Relaxed structures: amorphous Fe60Si20Ta10Zr10

A learned potential made each cell by melting and quenching, and DFT then relaxed it at 0 K.

A cell of the glass, with its volume free (Fe60Si20Ta10Zr10), relaxed in r2SCAN:
100
Lattice="11.0688 0 0 0 11.0688 0 0 0 11.0688" pbc="T T T"
Fe 2.074 10.655 0.019
Zr 4.048 6.669 0.07
Ta 8.864 2.901 0.206
Si 10.924 0.527 0.398
Fe 10.555 7.471 0.36
Fe 4.027 9.564 0.701
Fe 1.863 8.316 0.803
Fe 2.583 3.721 0.891
Zr 4.136 1.328 1.011
Fe 1.463 5.745 0.967
Fe 0.036 3.087 1.137
Fe 7.753 7.429 1.1
Fe 9.174 9.57 1.067
Ta 6.872 4.84 1.235
Zr 6.821 10.866 1.313
Ta 9.822 5.419 1.629
Si 5.634 8.378 1.633
Fe 0.257 9.663 1.953
Fe 1.399 1.307 2.056
Fe 7.197 2.422 2.185
Si 2.62 10.376 2.359
Si 2.947 6.632 2.66
Si 9.458 7.791 2.706
Zr 9.642 1.082 2.755
Fe 5.471 6.377 2.82
Fe 0.625 7.104 2.844
Zr 4.147 4.071 2.874
Fe 8.814 3.762 3.058
Fe 4.861 10.341 3.214
Zr 0.983 3.924 3.291
Fe 7.806 6.067 3.378
Si 5.522 1.666 3.46
Ta 7.087 8.549 3.69
Fe 3.147 1.434 3.822
Fe 6.421 4.223 4.031
Fe 4.331 8.139 4.009
Fe 1.962 8.712 3.957
Si 0.73 10.792 4.02
Fe 9.666 9.609 4.137
Fe 7.275 11.062 4.163
Fe 10.256 5.755 4.264
Si 9.95 2.791 4.804
Fe 7.552 2.235 4.879
Fe 1.037 1.712 5.017
Si 3.315 10.266 5.103
Fe 8.769 7.475 5.246
Zr 2.07 6.111 5.288
Si 0.087 7.965 5.259
Fe 9.563 0.449 5.528
Fe 5.186 0.58 5.454
Fe 4.916 2.959 5.535
Fe 2.508 3.476 5.533
Ta 8.352 4.804 5.657
Zr 5.399 6.197 5.731
Fe 5.589 9.138 5.848
Fe 7.955 9.697 6.03
Fe 0.047 3.909 6.406
Fe 3.055 1.34 6.466
Fe 3.244 8.315 6.456
Fe 10.333 6.2 6.699
Ta 1.062 10.24 6.716
Fe 6.971 0.833 6.94
Fe 8.929 2.507 6.903
Si 0.006 1.559 7.091
Fe 6.575 3.832 7.191
Si 3.736 4.394 7.236
Fe 9.909 8.724 7.204
Fe 4.143 10.359 7.397
Fe 1.09 7.771 7.613
Si 1.193 5.338 7.849
Zr 7.681 7.018 7.774
Fe 1.822 2.913 7.92
Si 6.533 9.743 7.982
Fe 3.172 6.607 8.073
Ta 9.163 11.016 8.091
Fe 9.012 4.462 8.353
Fe 5.047 7.989 8.449
Zr 4.795 2.202 8.621
Fe 5.127 5.4 8.749
Si 2.643 0.376 8.78
Si 7.729 2.233 8.856
Fe 10.304 6.853 8.951
Fe 0.411 0.513 9.125
Fe 10.199 2.443 9.088
Fe 2.795 8.909 9.183
Fe 6.722 0.283 9.612
Fe 2.777 4.63 9.61
Fe 6.925 4.306 9.662
Ta 0.16 9.342 9.743
Fe 4.61 10.43 9.758
Si 1.533 6.916 9.89
Si 8.747 8.452 9.975
Ta 0.052 4.679 10.112
Si 6.554 6.63 10.188
Fe 6.456 8.976 10.335
Ta 1.665 2.213 10.421
Fe 8.724 5.837 10.435
Fe 8.859 0.346 10.543
Si 4.717 3.891 10.919
Fe 6.443 2.223 10.966

A cell of the glass, with its volume free (Fe60Si20Ta10Zr10), relaxed in r2SCAN:
100
Lattice="11.0717 0 0 0 11.0717 0 0 0 11.0717" pbc="T T T"
Si 10.856 5.956 0
Fe 9.445 1.57 0.243
Fe 2.804 3.012 0.284
Ta 6.361 5.877 0.326
Fe 3.776 5.451 0.393
Fe 8.946 4.42 0.608
Fe 6.299 8.954 0.736
Fe 1.8 9.588 0.844
Fe 0.254 3.636 0.933
Zr 8.749 7.449 1.008
Fe 5.264 3.554 1.126
Si 7.476 2.604 1.38
Fe 10.237 9.932 1.361
Si 0.574 7.691 1.558
Fe 1.737 5.548 1.667
Fe 7.629 0.217 1.832
Si 3.829 1.698 1.827
Zr 3.727 7.727 1.825
Zr 0.857 1.079 1.874
Fe 3.777 10.51 1.921
Fe 9.635 2.87 2.438
Fe 3.039 3.779 2.437
Fe 7.556 4.805 2.699
Si 4.951 5.373 2.713
Ta 10.332 5.553 2.673
Fe 6.542 7.135 2.749
Fe 7.926 9.114 2.933
Fe 10.189 8.48 3.156
Fe 5.54 9.375 3.152
Si 5.353 0.624 3.406
Fe 0.829 3.64 3.449
Si 9.384 10.992 3.425
Fe 5.17 3.16 3.663
Fe 1.556 7.267 3.681
Fe 2.999 9.488 3.971
Zr 7.676 2.101 4.077
Fe 8.686 6.754 4.346
Zr 2.715 1.557 4.354
Fe 10.635 1.849 4.439
Fe 4.388 7.482 4.475
Ta 0.556 10.299 4.511
Ta 2.94 5.096 4.571
Fe 9.49 4.133 4.76
Fe 7.053 10.58 4.788
Si 6.711 8.199 4.945
Ta 6.311 5.551 5.047
Fe 0.326 5.67 5.093
Si 10.922 7.925 5.187
Fe 8.945 9.066 5.388
Fe 4.588 10.317 5.483
Fe 5.364 1.476 5.605
Fe 1.026 3.497 5.862
Si 4.762 3.631 6.003
Ta 9.161 0.375 6.128
Ta 2.245 7.95 6.105
Fe 7.08 3.116 6.346
Fe 0.612 1.041 6.404
Si 4.176 6.138 6.524
Si 2.444 10.553 6.486
Si 8.37 5.226 6.617
Fe 9.641 2.69 6.78
Fe 3.042 1.909 6.871
Fe 10.072 6.858 6.944
Si 6.379 0.167 7.148
Si 1.637 5.598 7.075
Fe 7.782 7.54 7.083
Ta 11.055 9.586 7.328
Zr 5.251 8.486 7.365
Fe 10.561 4.693 7.614
Fe 3.349 4.114 7.69
Fe 8.107 9.896 7.853
Si 0.743 2.649 8.037
Fe 4.215 0.19 8.207
Fe 5.558 2.384 8.16
Si 8.066 3.527 8.35
Zr 6.05 5.402 8.274
Fe 1.613 0.482 8.545
Fe 3.243 6.527 8.627
Fe 10.178 0.856 8.655
Fe 0.542 7.047 8.734
Fe 7.854 1.234 8.803
Si 9.377 8.241 8.853
Zr 2.438 9.138 8.998
Si 3.229 2.155 9.218
Fe 6.097 10.077 9.331
Ta 8.838 5.787 9.366
Fe 9.992 3.253 9.63
Fe 7.13 7.914 9.607
Zr 1.627 4.61 9.694
Fe 4.564 3.949 9.898
Fe 4.81 7.462 10.101
Fe 0.86 2.002 10.321
Fe 7.021 3.496 10.347
Si 0.258 10.805 10.44
Fe 10.971 8.504 10.518
Ta 8.52 10.217 10.532
Fe 2.714 0.426 10.788
Fe 2.094 7.154 10.752
Fe 4.236 9.672 10.784
Zr 5.665 1.04 10.925

A cell of the glass, with its volume free (Fe60Si20Ta10Zr10), relaxed in r2SCAN:
100
Lattice="11.0677 0 0 0 11.0677 0 0 0 11.0677" pbc="T T T"
Fe 3.944 0.165 0.212
Fe 5.678 3.954 0.202
Fe 5.888 9.858 0.18
Zr 1.255 1.286 0.289
Fe 0.677 8.137 0.282
Ta 8.442 4.617 0.454
Zr 3.989 7.672 0.666
Ta 1.527 5.887 0.895
Fe 6.496 6.375 0.903
Si 11.007 3.763 1.029
Si 2.234 9.864 0.977
Fe 9.768 1.809 1.147
Fe 9.325 8.008 1.236
Ta 8.401 10.611 1.158
Fe 7.392 2.37 1.347
Fe 2.331 3.6 1.305
Fe 10.162 5.908 1.573
Fe 11.043 9.836 1.718
Fe 4.231 5.008 1.835
Fe 6.975 8.492 1.962
Fe 6.264 0.386 2.106
Zr 4.417 2.187 2.147
Fe 6.518 4.568 2.405
Zr 4.387 9.873 2.704
Fe 2.008 0.345 2.873
Fe 0.629 2.483 2.898
Si 8.235 6.425 2.945
Fe 2.039 8.463 2.861
Si 10.444 0.484 3.115
Fe 10.916 7.489 3.137
Fe 0.718 5.039 3.201
Zr 9.23 3.621 3.323
Si 2.824 6.166 3.336
Fe 9.283 9.184 3.422
Fe 8.198 0.914 3.458
Zr 5.487 6.995 3.581
Si 6.62 2.683 3.701
Fe 2.507 3.538 3.833
Si 7.053 9.848 3.853
Fe 4.703 4.26 4.286
Fe 0.558 9.728 4.353
Fe 5.76 0.566 4.581
Si 3.643 1.634 4.717
Fe 9.969 5.838 4.854
Fe 1.301 1.418 4.97
Ta 7.19 4.983 5.049
Fe 3.211 8.03 5.026
Fe 2.971 10.46 4.974
Fe 10.068 1.721 5.146
Fe 1.087 6.993 5.14
Si 0.476 3.764 5.181
Fe 7.925 7.902 5.15
Si 5.106 9.382 5.26
Fe 8.887 10.601 5.377
Fe 7.765 2.043 5.648
Fe 3.051 5.566 5.65
Fe 5.534 2.627 5.931
Fe 10.226 8.246 5.963
Fe 9.436 3.817 6.398
Si 1.546 9.152 6.486
Fe 11.038 10.918 6.499
Si 5.055 4.662 6.735
Zr 5.596 7.22 6.715
Fe 4.607 0.631 6.788
Ta 2.842 3.096 6.769
Si 8.653 6.164 6.899
Fe 2.184 0.424 6.998
Ta 6.866 10.12 6.978
Fe 0.402 2.457 7.207
Fe 2.458 7.299 7.324
Fe 3.938 9.395 7.311
Fe 7.222 3.827 7.376
Zr 0.411 5.375 7.513
Fe 9.335 9.78 7.633
Ta 9.05 1.325 7.71
Fe 6.436 1.484 8.103
Fe 3.394 5.307 8.14
Fe 8.19 7.936 8.317
Fe 0.182 8.199 8.379
Fe 4.854 3.289 8.728
Si 0.541 0.721 8.782
Fe 8.834 4.805 8.826
Fe 3.247 1.259 8.904
Si 4.031 7.33 9.059
Fe 5.892 8.626 9.114
Si 5.08 10.774 9.071
Zr 6.425 5.841 9.31
Zr 2.315 9.598 9.327
Fe 7.558 10.506 9.407
Fe 1.864 3.743 9.476
Ta 10.352 3.11 9.586
Si 7.233 3.204 9.617
Fe 1.795 6.67 9.602
Ta 9.986 6.662 10.01
Ta 10.148 9.869 10.135
Si 8.592 1.287 10.317
Fe 3.767 5.204 10.523
Si 7.732 8.35 10.624
Fe 5.989 1.369 10.678
Si 3.69 2.644 10.699

A cell of the glass, with its volume free (Fe60Si20Ta10Zr10), relaxed in r2SCAN:
100
Lattice="11.0826 0 0 0 11.0826 0 0 0 11.0826" pbc="T T T"
Fe 3.389 0.036 0.199
Zr 10.836 3.082 0.25
Fe 7.973 2.462 0.444
Fe 5.749 1.071 0.465
Fe 4.633 3.592 0.544
Fe 2.608 2.396 0.556
Fe 7.397 9.692 0.628
Fe 1.199 9.539 0.676
Si 9.721 0.561 0.824
Fe 6.254 5.34 0.809
Zr 8.54 7.074 0.977
Si 2.652 7.692 1.131
Zr 1.982 5.085 1.602
Si 0.219 7.302 1.646
Fe 9.928 9.426 1.656
Si 8.207 4.374 1.802
Fe 10.323 5.179 2.013
Zr 5.215 7.75 2.037
Fe 7.712 0.488 2.12
Fe 3.152 9.752 2.198
Fe 5.624 10.415 2.155
Si 4.021 1.034 2.338
Fe 9.525 2.345 2.389
Zr 1.083 0.873 2.56
Fe 4.535 5.119 2.676
Zr 6.194 2.87 2.8
Fe 3.143 3.045 3.011
Si 7.664 9.009 2.961
Fe 0.566 3.5 3.306
Fe 2.589 6.969 3.292
Fe 9.741 7.763 3.646
Ta 0.996 9.025 3.563
Zr 7.264 6.196 3.846
Fe 0.331 6.009 3.893
Ta 9.606 10.657 3.931
Fe 9.261 4.229 4.046
Si 8.349 1.809 4.179
Fe 2.985 11.069 4.294
Si 3.551 8.763 4.408
Ta 6.611 11.064 4.55
Ta 2.604 4.684 4.698
Fe 4.523 6.613 4.656
Fe 5.98 8.632 4.748
Fe 10.534 2.013 4.84
Fe 5.119 4.412 5.039
Si 0.79 0.032 5.221
Ta 4.277 1.977 5.163
Fe 1.721 2.204 5.191
Fe 8.328 8.79 5.354
Fe 6.716 2.474 5.563
Fe 9.4 6.107 5.646
Fe 0.238 4.252 6.032
Zr 1.686 7.117 5.958
Fe 10.648 9.163 5.954
Si 4.547 10.518 6.024
Fe 8.474 0.635 6.343
Si 9.105 3.267 6.264
Fe 7.094 4.701 6.285
Fe 4.477 8.204 6.515
Fe 2.186 9.626 6.475
Fe 6.834 7.002 6.686
Fe 2.754 0.809 7.067
Ta 4.288 5.755 7.208
Fe 2.505 3.338 7.301
Ta 6.832 9.63 7.327
Fe 5.865 0.923 7.373
Si 5.224 3.271 7.4
Fe 9.078 7.713 7.481
Zr 10.921 1.421 7.582
Si 10.822 6.099 7.594
Fe 7.49 2.711 7.825
Si 9.484 10.068 7.843
Fe 8.831 5.004 7.964
Fe 0.336 8.304 8.242
Fe 1.923 5.655 8.281
Si 2.95 7.865 8.348
Fe 4.211 9.988 8.259
Fe 0.106 3.968 8.552
Fe 5.437 7.77 8.668
Fe 6.121 5.163 8.939
Si 7.82 6.73 9.142
Ta 1.792 10.256 9.055
Ta 4.262 1.359 9.261
Fe 1.848 2.079 9.255
Si 9.184 2.989 9.277
Fe 3.934 3.903 9.29
Zr 7.93 0.569 9.527
Fe 8.386 8.901 9.659
Fe 6.242 2.923 9.881
Fe 10.448 10.503 9.959
Si 1.845 4.343 10.145
Fe 10.611 5.868 10.138
Fe 5.758 10.058 10.073
Fe 1.538 7.332 10.214
Ta 4.031 6.126 10.418
Fe 8.159 4.737 10.455
Fe 3.737 8.848 10.514
Si 10.528 8.335 10.562
Fe 6.332 7.584 10.74
Si 1.039 0.69 10.957
